Relaxed surfaces of STe5Bi4 (C2/m)

Miller indices refer to the conventional cell with roughly a = 20.8 Å, b = 4.3 Å, c = 7.5 Å, beta = 96.9°. A slab's termination, or an adsorbate's site, needn't be the most stable one. Unless it was free, the lattice is the bulk crystal's, which may come from another functional.

A (100) slab (4 Bi, 1 S and 5 Te atoms), relaxed in r2SCAN+rVV10:
10
Lattice="4.323 0 0 0 7.4742 0 0 0 21.9412" pbc="T T F"
Te 0 7.46 7.221
Te 2.161 3.783 7.431
Bi 2.161 1.183 8.991
Bi 0 5.089 9.149
Te 0 2.486 10.971
S 2.161 6.224 10.971
Bi 0 7.358 12.792
Bi 2.161 3.789 12.951
Te 2.161 1.19 14.511
Te 0 4.987 14.72

A (100) slab (4 Bi, 1 S and 5 Te atoms), relaxed in RPBE:
10
Lattice="4.323 0 0 0 7.4742 0 0 0 22.054" pbc="T T F"
Te 0 7.454 7.152
Te 2.161 3.783 7.369
Bi 2.161 1.185 8.971
Bi 0 5.088 9.141
Te 0 2.486 11.027
S 2.161 6.224 11.027
Bi 0 7.359 12.913
Bi 2.161 3.788 13.083
Te 2.161 1.19 14.685
Te 0 4.993 14.902

A (100) slab with H added as an adsorbate (8 Bi, 1 H, 2 S and 10 Te atoms), relaxed in RPBE with the first 12 atoms held:
21
Lattice="4.323 7.4742 0 -4.323 7.4742 0 0 0 22.054" pbc="T T F"
Te 0 7.454 5.902
Te 0 14.928 5.902
Te -2.161 3.783 6.119
Te 2.161 3.783 6.119
Bi -2.161 8.659 7.721
Bi 2.161 8.659 7.721
Bi 0 5.088 7.891
Bi 0 12.562 7.891
Te 0 2.486 9.777
S -2.161 6.224 9.777
S 2.161 6.224 9.777
Te 0 9.961 9.777
H 2.189 4.885 10.117
Bi -0.047 7.321 11.747
Bi 0.042 14.796 11.743
Bi -2.165 3.757 11.767
Bi -2.168 11.028 12.278
Te 2.161 8.648 13.415
Te -2.162 8.367 13.644
Te -0.063 4.967 13.72
Te 0.055 12.438 13.717

A (100) slab with H added as an adsorbate (8 Bi, 1 H, 2 S and 10 Te atoms, net moment 1 μB), relaxed in RPBE with the first 12 atoms held:
21
Lattice="4.323 7.4742 0 -4.323 7.4742 0 0 0 22.054" pbc="T T F"
Te 0 7.454 5.902
Te 0 14.928 5.902
Te -2.161 3.783 6.119
Te 2.161 3.783 6.119
Bi -2.161 8.659 7.721
Bi 2.161 8.659 7.721
Bi 0 5.088 7.891
Bi 0 12.562 7.891
Te 0 2.486 9.777
S -2.161 6.224 9.777
S 2.161 6.224 9.777
Te 0 9.961 9.777
Bi 0.001 14.77 11.54
Bi 0.003 7.314 11.624
Bi -2.157 11.172 11.894
Bi 2.161 11.174 11.889
Te -2.214 8.535 13.392
Te 2.219 8.537 13.391
Te 0.001 4.956 13.638
Te 0.003 12.045 14.024
H 0.005 10.545 14.834

A (100) slab with H added as an adsorbate (8 Bi, 1 H, 2 S and 10 Te atoms, net moment 1 μB), relaxed in RPBE with the first 12 atoms held:
21
Lattice="4.323 7.4742 0 -4.323 7.4742 0 0 0 22.054" pbc="T T F"
Te 0 7.454 5.902
Te 0 14.928 5.902
Te -2.161 3.783 6.119
Te 2.161 3.783 6.119
Bi -2.161 8.659 7.721
Bi 2.161 8.659 7.721
Bi 0 5.088 7.891
Bi 0 12.562 7.891
Te 0 2.486 9.777
S -2.161 6.224 9.777
S 2.161 6.224 9.777
Te 0 9.961 9.777
Bi -0.033 7.381 11.639
Bi -2.166 3.826 11.723
Bi 4.267 7.4 11.697
Bi 2.129 3.807 11.852
Te -2.188 8.68 13.427
Te 2.103 8.765 13.385
Te -0.082 4.984 13.598
Te -0.268 12.626 13.935
H 2.76 5.923 14.75

A (100) slab (8 Bi, 2 S and 10 Te atoms), relaxed in RPBE with the first 12 atoms held:
20
Lattice="4.323 7.4742 0 -4.323 7.4742 0 0 0 22.054" pbc="T T F"
Te 0 7.454 5.902
Te 0 14.928 5.902
Te -2.161 3.783 6.119
Te 2.161 3.783 6.119
Bi -2.161 8.659 7.721
Bi 2.161 8.659 7.721
Bi 0 5.088 7.891
Bi 0 12.562 7.891
Te 0 2.486 9.777
S -2.161 6.224 9.777
S 2.161 6.224 9.777
Te 0 9.961 9.777
Bi 0.003 7.358 11.661
Bi 0.002 14.833 11.661
Bi -2.16 3.775 11.828
Bi 2.163 3.774 11.829
Te -2.157 8.649 13.43
Te 2.166 8.651 13.43
Te 0.002 4.978 13.631
Te 0.003 12.452 13.631
